Relaxed point defects in HfO2 (Pca21)

Each is one defect in a periodic cell, named by the atoms that it adds and removes. Nearby atoms may have rearranged, and its site needn't be the most stable one. Unless it was free, the lattice is the bulk crystal's, which may come from another functional.

Nb in place of one Hf atom (Hf31NbO64, charge +1), loosely relaxed in r2SCAN:
96
Lattice="10.4936 0 0 5.2468 -10.0611 0 5.2468 0 -10.1195" pbc="T T T"
Hf 15.918 -8.887 -10.107
Hf 13.299 -6.195 -10.099
Hf 18.502 -6.196 -10.087
Hf 10.671 -3.87 -10.106
Hf 15.907 -3.849 -10.115
Hf 8.067 -1.194 -10.096
Hf 13.286 -1.183 -10.112
O 19.834 -9.856 -8.878
O 17.156 -5.209 -8.851
O 9.289 -4.847 -8.851
O 14.533 -4.845 -8.853
O 6.677 -0.178 -8.864
O 14.557 -9.883 -8.848
O 11.911 -5.222 -8.845
O 11.94 -0.17 -8.843
O 11.177 -7.909 -8.364
O 16.446 -7.875 -8.311
O 8.568 -7.194 -8.295
O 13.818 -7.206 -8.303
O 5.96 -2.852 -8.312
O 11.206 -2.852 -8.314
O 8.584 -2.172 -8.302
O 13.83 -2.157 -8.311
Hf 12.965 -8.894 -7.581
Hf 18.187 -8.866 -7.559
Hf 10.319 -6.198 -7.578
Hf 15.563 -6.202 -7.57
Hf 7.702 -3.853 -7.573
Hf 12.945 -3.849 -7.578
Hf 5.087 -1.178 -7.577
Hf 10.337 -1.175 -7.565
O 9.076 -9.876 -6.338
O 14.322 -9.871 -6.319
O 6.452 -5.214 -6.322
O 11.697 -5.211 -6.323
O 9.081 -4.846 -6.325
O 14.319 -4.844 -6.32
O 6.458 -0.184 -6.332
O 11.696 -0.178 -6.306
O 7.154 -7.882 -5.767
O 12.394 -7.875 -5.808
O 9.78 -7.21 -5.786
O 15.03 -7.204 -5.767
O 7.163 -2.855 -5.776
O 12.407 -2.848 -5.784
O 4.541 -2.171 -5.781
O 9.787 -2.174 -5.771
Hf 10.663 -8.889 -5.057
Hf 8.045 -6.2 -5.054
Hf 13.28 -6.204 -5.055
Hf 10.667 -3.857 -5.05
Hf 5.416 -3.85 -5.056
Hf 8.042 -1.172 -5.054
Hf 13.288 -1.172 -5.052
Hf 15.906 -8.886 -5.036
O 9.285 -9.87 -3.795
O 14.528 -9.879 -3.783
O 6.655 -5.224 -3.791
O 11.914 -5.217 -3.789
O 9.284 -4.846 -3.792
O 14.535 -4.841 -3.796
O 6.658 -0.187 -3.797
O 11.914 -0.193 -3.767
O 11.208 -7.881 -3.257
O 3.335 -2.182 -3.254
O 5.962 -7.888 -3.231
O 8.575 -7.203 -3.241
O 13.838 -7.207 -3.239
O 5.957 -2.861 -3.244
O 11.204 -2.86 -3.246
O 8.576 -2.174 -3.24
Hf 5.089 -6.186 -2.557
Hf 7.715 -8.887 -2.532
Hf 12.937 -8.881 -2.529
Hf 10.325 -6.2 -2.523
Hf 7.7 -3.861 -2.523
Hf 12.948 -3.862 -2.52
Hf 5.072 -1.179 -2.526
Hf 10.313 -1.189 -2.533
O 9.062 -9.893 -1.26
O 6.455 -5.246 -1.257
O 11.692 -5.212 -1.255
O 3.829 -4.903 -1.26
O 9.077 -4.844 -1.26
O 6.458 -0.189 -1.262
O 14.338 -9.851 -1.246
O 1.161 -0.149 -1.237
O 7.155 -7.924 -0.671
O 12.417 -7.878 -0.721
O 4.578 -7.276 -0.68
O 9.772 -7.218 -0.725
O 7.168 -2.868 -0.714
O 1.915 -2.845 -0.726
O 4.543 -2.198 -0.725
O 9.783 -2.167 -0.725
Nb 5.417 -8.885 -0.014

Nb in place of one Hf atom (Hf31NbO64, charge -1, atomic moments summing to 1.8 μB), loosely relaxed in r2SCAN:
96
Lattice="10.4936 0 0 5.2468 -10.0611 0 5.2468 0 -10.1195" pbc="T T T"
Nb 10.685 -8.91 -10.091
Hf 15.904 -8.888 -10.118
Hf 13.283 -6.204 -10.118
Hf 18.554 -6.216 -10.115
Hf 15.917 -3.86 -10.104
Hf 10.66 -3.849 -10.111
Hf 8.033 -1.163 -10.118
Hf 13.295 -1.164 -10.105
O 14.513 -9.875 -8.857
O 11.91 -5.216 -8.854
O 11.875 -0.204 -8.856
O 19.704 -9.891 -8.811
O 17.153 -5.226 -8.848
O 9.287 -4.841 -8.848
O 14.532 -4.846 -8.85
O 6.655 -0.257 -8.795
O 11.235 -7.87 -8.266
O 16.446 -7.896 -8.308
O 8.574 -7.197 -8.293
O 13.831 -7.214 -8.319
O 5.94 -2.876 -8.287
O 11.198 -2.863 -8.296
O 8.581 -2.186 -8.3
O 13.824 -2.192 -8.305
Hf 12.932 -8.89 -7.581
Hf 18.193 -8.902 -7.597
Hf 10.32 -6.207 -7.583
Hf 15.569 -6.208 -7.591
Hf 7.692 -3.861 -7.582
Hf 12.944 -3.862 -7.58
Hf 5.069 -1.163 -7.587
Hf 10.312 -1.176 -7.587
O 9.073 -9.876 -6.307
O 14.322 -9.881 -6.327
O 6.447 -5.221 -6.319
O 11.697 -5.217 -6.319
O 9.072 -4.843 -6.317
O 14.323 -4.845 -6.321
O 6.445 -0.186 -6.297
O 11.702 -0.192 -6.33
O 7.169 -7.886 -5.79
O 12.417 -7.89 -5.763
O 9.795 -7.202 -5.775
O 15.03 -7.208 -5.794
O 7.166 -2.857 -5.772
O 12.415 -2.859 -5.769
O 4.539 -2.177 -5.767
O 9.791 -2.173 -5.773
Hf 15.918 -8.885 -5.067
Hf 10.665 -8.885 -5.042
Hf 8.042 -6.209 -5.049
Hf 13.295 -6.205 -5.05
Hf 5.422 -3.858 -5.046
Hf 10.666 -3.853 -5.047
Hf 8.044 -1.173 -5.05
Hf 13.292 -1.174 -5.044
O 9.295 -9.884 -3.791
O 14.542 -9.869 -3.801
O 6.685 -5.198 -3.793
O 11.918 -5.213 -3.792
O 9.299 -4.844 -3.789
O 14.543 -4.847 -3.787
O 6.674 -0.182 -3.782
O 11.903 -0.176 -3.802
O 5.967 -7.858 -3.302
O 8.598 -7.212 -3.267
O 13.823 -7.207 -3.26
O 8.585 -2.175 -3.254
O 11.206 -7.886 -3.241
O 11.201 -2.853 -3.24
O 5.956 -2.845 -3.246
O 3.33 -2.172 -3.237
Hf 7.684 -8.876 -2.515
Hf 12.96 -8.888 -2.515
Hf 5.076 -6.219 -2.498
Hf 10.325 -6.204 -2.521
Hf 12.944 -3.853 -2.514
Hf 7.703 -3.847 -2.519
Hf 5.079 -1.164 -2.516
Hf 10.33 -1.158 -2.507
O 9.098 -9.856 -1.263
O 14.299 -9.923 -1.295
O 6.45 -5.188 -1.265
O 11.703 -5.22 -1.265
O 3.83 -4.814 -1.258
O 9.075 -4.844 -1.264
O 1.289 -0.261 -1.28
O 6.452 -0.184 -1.262
O 7.194 -7.832 -0.799
O 12.404 -7.896 -0.711
O 4.5 -7.15 -0.75
O 9.803 -7.191 -0.715
O 1.926 -2.88 -0.692
O 7.159 -2.847 -0.715
O 4.539 -2.162 -0.711
O 9.787 -2.188 -0.715

Nb in place of one Hf atom (Hf31NbO64, charge -3), loosely relaxed in r2SCAN:
96
Lattice="10.4936 0 0 5.2468 -10.0611 0 5.2468 0 -10.1195" pbc="T T T"
Hf 15.875 -3.894 -10.115
Hf 10.648 -3.823 -10.108
Hf 13.095 -6.407 -9.917
Nb 10.752 -8.363 -9.609
O 14.51 -9.859 -8.9
O 19.757 -9.875 -8.868
O 9.271 -4.831 -8.877
O 6.621 -0.171 -8.873
O 11.89 -0.178 -8.899
O 17.174 -5.238 -8.838
O 11.931 -5.098 -8.785
O 14.546 -4.85 -8.819
O 8.681 -7.293 -8.431
O 16.442 -7.883 -8.309
O 5.946 -2.867 -8.292
O 11.204 -2.817 -8.303
O 8.558 -2.156 -8.313
O 13.836 -2.157 -8.309
O 13.792 -7.127 -8.077
Hf 12.891 -8.883 -7.563
Hf 18.207 -8.917 -7.644
Hf 10.396 -6.225 -7.595
Hf 15.596 -6.178 -7.564
Hf 7.712 -3.85 -7.596
Hf 12.992 -3.821 -7.56
Hf 10.299 -1.156 -7.623
Hf 5.1 -1.135 -7.631
O 10.96 -8.208 -7.467
O 9.088 -9.879 -6.35
O 14.371 -9.877 -6.364
O 11.734 -0.202 -6.393
O 6.473 -5.209 -6.307
O 11.752 -5.244 -6.292
O 9.095 -4.843 -6.35
O 14.364 -4.804 -6.299
O 6.527 -0.3 -6.304
O 7.203 -7.88 -5.853
O 7.194 -2.885 -5.761
O 12.417 -2.862 -5.758
O 4.55 -2.171 -5.789
O 9.804 -2.181 -5.801
O 15.089 -7.157 -5.74
O 12.537 -7.967 -5.559
O 9.793 -7.099 -5.609
Hf 15.922 -8.896 -5.126
Hf 10.693 -8.846 -5.144
Hf 8.064 -1.177 -5.057
Hf 13.307 -1.162 -5.08
Hf 8.045 -6.203 -5.034
Hf 13.319 -6.19 -5.028
Hf 10.669 -3.872 -5.042
Hf 5.438 -3.833 -5.038
O 9.293 -9.872 -3.854
O 11.89 -0.168 -3.895
O 14.542 -9.862 -3.85
O 6.683 -5.19 -3.765
O 11.918 -5.2 -3.777
O 9.291 -4.851 -3.792
O 14.552 -4.837 -3.788
O 6.66 -0.187 -3.804
O 5.941 -7.872 -3.376
O 3.315 -2.163 -3.266
O 8.572 -2.207 -3.276
O 11.142 -7.898 -3.202
O 8.525 -7.197 -3.211
O 13.809 -7.164 -3.218
O 11.182 -2.85 -3.243
O 5.938 -2.833 -3.243
Hf 7.622 -8.924 -2.557
Hf 12.929 -8.872 -2.555
Hf 5.072 -1.134 -2.555
Hf 5.098 -6.224 -2.529
Hf 10.243 -6.226 -2.48
Hf 7.714 -3.864 -2.476
Hf 12.923 -3.833 -2.514
Hf 10.307 -1.135 -2.495
O 14.194 -9.998 -1.392
O 1.355 -0.378 -1.41
O 9.081 -9.823 -1.3
O 11.679 -5.248 -1.256
O 3.812 -4.805 -1.279
O 9.076 -4.82 -1.258
O 6.403 -0.169 -1.283
O 6.403 -5.188 -1.222
O 6.991 -7.86 -0.926
O 4.47 -7.179 -0.838
O 12.373 -7.874 -0.728
O 1.919 -2.917 -0.672
O 7.145 -2.82 -0.723
O 9.79 -2.194 -0.711
O 4.512 -2.148 -0.736
O 9.681 -7.21 -0.632
Hf 2.741 -1.13 -0.051
Hf 10.643 -8.884 -0.029
Hf 13.305 -6.183 -0.042
Hf 8.058 -1.141 -0.026

Nb in place of one Hf atom (Hf31NbO64, charge -2, atomic moments summing to 1 μB), loosely relaxed in r2SCAN:
96
Lattice="10.4936 0 0 5.2468 -10.0611 0 5.2468 0 -10.1195" pbc="T T T"
Hf 18.565 -6.225 -10.106
Hf 15.925 -3.852 -10.093
Hf 10.64 -3.823 -10.11
Hf 8.009 -1.089 -10.105
Hf 13.304 -1.145 -10.111
Nb 10.823 -8.908 -10.021
O 14.53 -9.908 -8.862
O 11.9 -5.227 -8.853
O 14.519 -4.843 -8.851
O 11.877 -0.209 -8.862
O 19.707 -9.881 -8.821
O 17.149 -5.247 -8.849
O 9.28 -4.838 -8.847
O 6.584 -0.432 -8.717
O 16.44 -7.907 -8.301
O 8.563 -7.188 -8.281
O 13.838 -7.212 -8.347
O 11.198 -2.876 -8.292
O 8.585 -2.205 -8.29
O 13.812 -2.199 -8.312
O 11.197 -7.877 -8.203
O 5.905 -2.941 -8.249
Hf 12.901 -8.92 -7.66
Hf 18.2 -8.906 -7.608
Hf 10.312 -6.193 -7.573
Hf 15.558 -6.214 -7.599
Hf 7.682 -3.862 -7.581
Hf 12.944 -3.874 -7.581
Hf 5.042 -1.184 -7.568
Hf 10.31 -1.189 -7.588
O 9.074 -9.879 -6.308
O 14.326 -9.89 -6.349
O 6.443 -5.234 -6.31
O 11.695 -5.211 -6.312
O 14.319 -4.851 -6.314
O 9.07 -4.838 -6.311
O 6.443 -0.189 -6.275
O 11.712 -0.203 -6.344
O 7.175 -7.895 -5.798
O 12.42 -7.879 -5.76
O 9.794 -7.197 -5.771
O 15.03 -7.211 -5.803
O 7.169 -2.862 -5.763
O 12.415 -2.858 -5.773
O 9.795 -2.172 -5.764
O 4.532 -2.193 -5.746
Hf 15.91 -8.896 -5.101
Hf 8.041 -6.211 -5.056
Hf 8.038 -1.16 -5.063
Hf 10.685 -8.872 -5.046
Hf 13.304 -6.219 -5.035
Hf 5.423 -3.874 -5.033
Hf 10.672 -3.849 -5.038
Hf 13.294 -1.178 -5.044
O 9.3 -9.888 -3.803
O 14.54 -9.862 -3.817
O 6.709 -5.195 -3.782
O 11.931 -5.206 -3.784
O 14.57 -4.863 -3.769
O 9.31 -4.839 -3.788
O 6.681 -0.179 -3.773
O 11.896 -0.182 -3.822
O 5.958 -7.861 -3.357
O 8.621 -7.216 -3.3
O 8.586 -2.167 -3.259
O 11.216 -7.879 -3.239
O 13.831 -7.206 -3.234
O 11.203 -2.851 -3.235
O 5.955 -2.834 -3.247
O 3.327 -2.171 -3.234
Hf 7.682 -8.864 -2.555
Hf 12.968 -8.894 -2.509
Hf 5.108 -6.253 -2.458
Hf 10.331 -6.2 -2.523
Hf 7.699 -3.83 -2.514
Hf 12.948 -3.845 -2.491
Hf 5.075 -1.155 -2.515
Hf 10.327 -1.146 -2.512
O 14.306 -9.933 -1.311
O 9.105 -9.804 -1.278
O 11.7 -5.216 -1.262
O 6.43 -5.126 -1.263
O 9.066 -4.842 -1.268
O 1.309 -0.258 -1.304
O 6.449 -0.176 -1.26
O 3.822 -4.823 -1.246
O 7.152 -7.696 -0.974
O 12.41 -7.899 -0.703
O 4.528 -7.166 -0.711
O 9.809 -7.177 -0.715
O 1.917 -2.868 -0.68
O 7.151 -2.821 -0.712
O 9.788 -2.19 -0.719
O 4.523 -2.141 -0.72
Hf 10.652 -8.882 -0.001
Hf 8.034 -6.195 -0.005

Nb in place of one Hf atom (Hf31NbO64, atomic moments summing to 0.9 μB), loosely relaxed in r2SCAN:
96
Lattice="10.4936 0 0 5.2468 -10.0611 0 5.2468 0 -10.1195" pbc="T T T"
Nb 10.683 -8.878 -10.102
Hf 15.911 -8.885 -10.113
Hf 13.29 -6.195 -10.115
Hf 18.537 -6.208 -10.114
Hf 10.665 -3.853 -10.111
Hf 15.912 -3.854 -10.11
Hf 8.044 -1.173 -10.108
Hf 13.297 -1.165 -10.109
O 14.534 -9.877 -8.851
O 11.906 -5.225 -8.851
O 17.156 -5.216 -8.856
O 9.289 -4.845 -8.853
O 14.531 -4.846 -8.854
O 11.908 -0.186 -8.85
O 19.763 -9.86 -8.823
O 6.661 -0.223 -8.827
O 11.186 -7.918 -8.317
O 16.445 -7.885 -8.31
O 8.573 -7.195 -8.302
O 13.814 -7.211 -8.314
O 5.949 -2.865 -8.302
O 11.201 -2.859 -8.305
O 8.581 -2.178 -8.309
O 13.826 -2.174 -8.309
Hf 12.952 -8.901 -7.58
Hf 18.193 -8.886 -7.579
Hf 10.315 -6.2 -7.582
Hf 15.566 -6.205 -7.585
Hf 7.695 -3.856 -7.582
Hf 12.945 -3.855 -7.582
Hf 5.075 -1.171 -7.581
Hf 10.326 -1.176 -7.579
O 9.073 -9.876 -6.312
O 14.321 -9.878 -6.321
O 6.449 -5.217 -6.325
O 11.695 -5.213 -6.325
O 9.077 -4.846 -6.327
O 14.321 -4.845 -6.325
O 6.452 -0.186 -6.314
O 11.697 -0.184 -6.319
O 7.164 -7.883 -5.774
O 12.403 -7.88 -5.796
O 9.787 -7.206 -5.783
O 15.031 -7.209 -5.787
O 7.167 -2.858 -5.775
O 12.412 -2.854 -5.78
O 4.541 -2.175 -5.774
O 9.787 -2.174 -5.778
Hf 10.666 -8.887 -5.05
Hf 15.915 -8.883 -5.051
Hf 8.042 -6.202 -5.054
Hf 13.288 -6.204 -5.058
Hf 5.419 -3.855 -5.053
Hf 10.667 -3.853 -5.052
Hf 8.042 -1.175 -5.048
Hf 13.291 -1.175 -5.048
O 9.293 -9.873 -3.788
O 14.541 -9.876 -3.792
O 6.669 -5.21 -3.794
O 11.915 -5.213 -3.795
O 9.292 -4.84 -3.795
O 14.537 -4.842 -3.795
O 6.671 -0.179 -3.789
O 11.916 -0.185 -3.786
O 5.96 -7.878 -3.261
O 11.206 -7.879 -3.251
O 8.583 -7.199 -3.251
O 13.827 -7.207 -3.268
O 5.958 -2.851 -3.248
O 11.204 -2.852 -3.249
O 3.336 -2.173 -3.244
O 8.582 -2.171 -3.244
Hf 7.706 -8.882 -2.528
Hf 12.953 -8.88 -2.519
Hf 5.077 -6.203 -2.525
Hf 10.326 -6.199 -2.524
Hf 7.701 -3.851 -2.522
Hf 12.948 -3.855 -2.523
Hf 5.081 -1.169 -2.521
Hf 10.325 -1.17 -2.516
O 9.079 -9.874 -1.261
O 14.325 -9.872 -1.262
O 6.454 -5.206 -1.265
O 11.699 -5.211 -1.264
O 3.829 -4.844 -1.261
O 9.079 -4.839 -1.264
O 1.212 -0.164 -1.262
O 6.457 -0.183 -1.261
O 4.517 -7.208 -0.757
O 7.164 -7.866 -0.741
O 12.399 -7.882 -0.72
O 9.782 -7.203 -0.722
O 7.165 -2.85 -0.713
O 1.914 -2.848 -0.721
O 4.54 -2.171 -0.717
O 9.789 -2.17 -0.718

Nb in place of one Hf atom (Hf31NbO64, charge +1), loosely relaxed in HSE06:
96
Lattice="10.4936 0 0 5.2468 -10.0611 0 5.2468 0 -10.1195" pbc="T T T"
Hf 15.923 -8.885 -10.1
Hf 13.301 -6.2 -10.094
Hf 18.506 -6.199 -10.08
Hf 10.677 -3.868 -10.101
Hf 15.911 -3.848 -10.109
Hf 8.07 -1.196 -10.088
Hf 13.292 -1.182 -10.108
O 19.851 -9.854 -8.885
O 14.537 -4.851 -8.851
O 6.681 -0.166 -8.868
O 14.563 -9.889 -8.845
O 11.916 -5.216 -8.842
O 17.162 -5.203 -8.85
O 9.295 -4.854 -8.85
O 11.949 -0.162 -8.84
O 11.175 -7.907 -8.383
O 16.451 -7.867 -8.318
O 8.574 -7.201 -8.303
O 13.821 -7.213 -8.31
O 5.967 -2.844 -8.32
O 11.213 -2.843 -8.323
O 8.591 -2.18 -8.309
O 13.836 -2.162 -8.319
Hf 12.957 -8.893 -7.579
Hf 18.182 -8.862 -7.553
Hf 10.316 -6.201 -7.573
Hf 15.559 -6.203 -7.564
Hf 7.698 -3.852 -7.568
Hf 12.941 -3.847 -7.573
Hf 5.084 -1.178 -7.574
Hf 10.334 -1.176 -7.56
O 9.07 -9.883 -6.337
O 14.316 -9.877 -6.318
O 6.448 -5.207 -6.319
O 11.693 -5.205 -6.32
O 9.076 -4.854 -6.324
O 14.313 -4.85 -6.318
O 6.453 -0.177 -6.329
O 11.692 -0.171 -6.303
O 7.148 -7.876 -5.774
O 12.388 -7.867 -5.817
O 9.774 -7.218 -5.794
O 15.024 -7.212 -5.776
O 7.157 -2.849 -5.784
O 12.401 -2.841 -5.791
O 4.535 -2.176 -5.79
O 9.781 -2.18 -5.779
Hf 10.667 -8.887 -5.052
Hf 15.909 -8.883 -5.03
Hf 8.048 -6.202 -5.048
Hf 13.285 -6.206 -5.049
Hf 10.671 -3.855 -5.045
Hf 5.419 -3.848 -5.05
Hf 8.044 -1.174 -5.048
Hf 13.292 -1.174 -5.046
O 9.287 -9.875 -3.793
O 14.531 -9.885 -3.782
O 6.658 -5.219 -3.787
O 11.919 -5.21 -3.786
O 9.288 -4.852 -3.791
O 14.54 -4.848 -3.792
O 6.663 -0.18 -3.796
O 11.919 -0.187 -3.764
O 11.213 -7.874 -3.265
O 5.963 -2.854 -3.252
O 11.21 -2.853 -3.253
O 3.341 -2.189 -3.261
O 5.966 -7.882 -3.239
O 8.579 -7.211 -3.249
O 13.844 -7.215 -3.245
O 8.582 -2.18 -3.248
Hf 5.086 -6.189 -2.551
Hf 7.708 -8.884 -2.523
Hf 12.932 -8.88 -2.523
Hf 10.32 -6.203 -2.517
Hf 7.697 -3.859 -2.517
Hf 12.945 -3.86 -2.514
Hf 5.069 -1.18 -2.521
Hf 10.308 -1.189 -2.527
O 9.055 -9.903 -1.259
O 6.45 -5.239 -1.254
O 11.688 -5.206 -1.252
O 3.826 -4.915 -1.258
O 9.072 -4.852 -1.257
O 6.453 -0.183 -1.258
O 14.337 -9.85 -1.24
O 1.145 -0.131 -1.228
O 7.143 -7.922 -0.672
O 12.413 -7.87 -0.729
O 4.584 -7.3 -0.681
O 9.766 -7.227 -0.733
O 7.164 -2.859 -0.721
O 1.909 -2.837 -0.735
O 4.537 -2.205 -0.733
O 9.778 -2.174 -0.732
Nb 5.422 -8.887 -0.009

Nb in place of one Hf atom (Hf31NbO64, atomic moments summing to 0.9 μB), relaxed in HSE06:
96
Lattice="10.4936 0 0 5.2468 -10.0611 0 5.2468 0 -10.1195" pbc="T T T"
Nb 10.69 -8.877 -10.094
Hf 15.914 -8.884 -10.107
Hf 13.292 -6.198 -10.111
Hf 18.542 -6.211 -10.108
Hf 10.67 -3.851 -10.107
Hf 15.916 -3.853 -10.105
Hf 8.047 -1.174 -10.102
Hf 13.303 -1.165 -10.104
O 17.162 -5.21 -8.855
O 9.294 -4.851 -8.853
O 14.535 -4.852 -8.853
O 14.536 -9.882 -8.848
O 19.774 -9.86 -8.826
O 11.911 -5.22 -8.849
O 6.661 -0.212 -8.831
O 11.913 -0.181 -8.849
O 11.188 -7.916 -8.331
O 16.45 -7.879 -8.317
O 8.58 -7.203 -8.311
O 13.818 -7.218 -8.322
O 5.954 -2.857 -8.309
O 11.207 -2.852 -8.313
O 8.585 -2.185 -8.317
O 13.831 -2.179 -8.316
Hf 12.948 -8.899 -7.576
Hf 18.19 -8.885 -7.576
Hf 10.312 -6.201 -7.577
Hf 15.562 -6.206 -7.58
Hf 7.691 -3.855 -7.578
Hf 12.941 -3.854 -7.577
Hf 5.072 -1.171 -7.578
Hf 10.321 -1.177 -7.574
O 9.069 -9.882 -6.312
O 14.315 -9.885 -6.32
O 6.445 -5.211 -6.323
O 11.691 -5.207 -6.323
O 9.072 -4.854 -6.326
O 14.316 -4.852 -6.323
O 6.448 -0.179 -6.313
O 11.694 -0.178 -6.318
O 7.159 -7.877 -5.783
O 12.399 -7.873 -5.803
O 9.782 -7.213 -5.791
O 15.025 -7.216 -5.794
O 7.162 -2.851 -5.783
O 12.407 -2.847 -5.786
O 4.536 -2.181 -5.783
O 9.782 -2.181 -5.785
Hf 13.292 -6.205 -5.052
Hf 10.67 -8.885 -5.046
Hf 15.919 -8.883 -5.046
Hf 8.046 -6.204 -5.049
Hf 5.423 -3.853 -5.047
Hf 10.671 -3.852 -5.046
Hf 8.046 -1.177 -5.042
Hf 13.295 -1.176 -5.043
O 9.297 -9.878 -3.786
O 14.545 -9.881 -3.789
O 6.674 -5.204 -3.792
O 11.92 -5.206 -3.793
O 9.296 -4.847 -3.793
O 14.542 -4.849 -3.791
O 6.676 -0.172 -3.787
O 11.922 -0.179 -3.783
O 5.966 -7.872 -3.268
O 11.211 -7.872 -3.259
O 8.589 -7.207 -3.259
O 13.832 -7.214 -3.273
O 5.963 -2.843 -3.256
O 11.209 -2.843 -3.255
O 3.34 -2.179 -3.251
O 8.587 -2.176 -3.251
Hf 7.7 -8.879 -2.522
Hf 12.949 -8.879 -2.513
Hf 5.074 -6.207 -2.518
Hf 10.322 -6.2 -2.519
Hf 12.943 -3.853 -2.518
Hf 7.696 -3.849 -2.516
Hf 5.076 -1.171 -2.515
Hf 10.32 -1.17 -2.508
O 9.071 -9.879 -1.259
O 14.325 -9.874 -1.256
O 6.448 -5.2 -1.263
O 11.697 -5.206 -1.262
O 3.824 -4.851 -1.26
O 9.073 -4.846 -1.262
O 6.452 -0.176 -1.259
O 1.201 -0.15 -1.254
O 4.516 -7.225 -0.759
O 7.15 -7.862 -0.744
O 12.395 -7.876 -0.726
O 9.776 -7.21 -0.73
O 1.909 -2.84 -0.728
O 7.161 -2.842 -0.72
O 4.535 -2.178 -0.724
O 9.785 -2.177 -0.723

Nb in place of one Hf atom (Hf31NbO64, charge -1, atomic moments summing to 1.8 μB), relaxed in HSE06:
96
Lattice="10.4936 0 0 5.2468 -10.0611 0 5.2468 0 -10.1195" pbc="T T T"
Nb 10.693 -8.907 -10.077
Hf 15.908 -8.887 -10.113
Hf 13.285 -6.206 -10.113
Hf 18.558 -6.217 -10.113
Hf 15.92 -3.86 -10.099
Hf 10.661 -3.848 -10.107
Hf 8.034 -1.161 -10.113
Hf 13.298 -1.167 -10.103
O 14.516 -9.879 -8.855
O 11.914 -5.209 -8.854
O 11.879 -0.199 -8.857
O 19.711 -9.896 -8.816
O 17.158 -5.219 -8.845
O 14.537 -4.854 -8.848
O 9.29 -4.849 -8.848
O 6.655 -0.245 -8.797
O 11.242 -7.864 -8.267
O 16.452 -7.889 -8.315
O 8.585 -7.211 -8.307
O 13.838 -7.221 -8.326
O 5.945 -2.868 -8.296
O 11.202 -2.856 -8.304
O 8.583 -2.191 -8.309
O 13.829 -2.201 -8.314
Hf 12.929 -8.89 -7.576
Hf 18.188 -8.902 -7.594
Hf 10.316 -6.207 -7.577
Hf 15.567 -6.209 -7.585
Hf 7.689 -3.859 -7.578
Hf 12.94 -3.861 -7.576
Hf 5.064 -1.166 -7.582
Hf 10.307 -1.177 -7.585
O 9.07 -9.88 -6.306
O 14.318 -9.888 -6.325
O 6.444 -5.214 -6.317
O 11.693 -5.211 -6.317
O 14.319 -4.852 -6.32
O 9.068 -4.849 -6.315
O 6.441 -0.18 -6.298
O 11.699 -0.186 -6.331
O 7.166 -7.881 -5.796
O 12.417 -7.887 -5.766
O 9.791 -7.207 -5.781
O 15.028 -7.215 -5.799
O 12.411 -2.853 -5.776
O 7.161 -2.85 -5.781
O 4.535 -2.183 -5.776
O 9.787 -2.181 -5.782
Hf 15.923 -8.885 -5.061
Hf 10.67 -8.883 -5.039
Hf 8.046 -6.211 -5.044
Hf 13.3 -6.207 -5.045
Hf 5.426 -3.857 -5.042
Hf 10.671 -3.851 -5.041
Hf 8.049 -1.176 -5.043
Hf 13.296 -1.175 -5.04
O 9.299 -9.888 -3.788
O 14.548 -9.875 -3.799
O 6.691 -5.192 -3.793
O 11.923 -5.207 -3.79
O 9.305 -4.85 -3.788
O 14.548 -4.856 -3.785
O 6.68 -0.177 -3.78
O 11.91 -0.171 -3.802
O 5.969 -7.857 -3.303
O 8.601 -7.219 -3.272
O 13.828 -7.215 -3.267
O 5.959 -2.839 -3.254
O 8.59 -2.182 -3.26
O 11.209 -7.88 -3.248
O 11.205 -2.844 -3.246
O 3.333 -2.177 -3.244
Hf 7.677 -8.875 -2.508
Hf 12.956 -8.887 -2.51
Hf 5.072 -6.223 -2.492
Hf 10.321 -6.206 -2.516
Hf 12.941 -3.851 -2.51
Hf 7.698 -3.847 -2.514
Hf 5.075 -1.166 -2.511
Hf 10.325 -1.157 -2.499
O 9.091 -9.859 -1.26
O 14.299 -9.923 -1.288
O 6.442 -5.183 -1.264
O 11.699 -5.214 -1.263
O 9.068 -4.851 -1.262
O 3.824 -4.816 -1.258
O 1.276 -0.242 -1.271
O 6.446 -0.178 -1.26
O 7.182 -7.825 -0.801
O 4.496 -7.163 -0.755
O 12.402 -7.891 -0.718
O 9.797 -7.197 -0.721
O 1.919 -2.87 -0.7
O 7.152 -2.841 -0.723
O 4.533 -2.164 -0.717
O 9.785 -2.193 -0.72
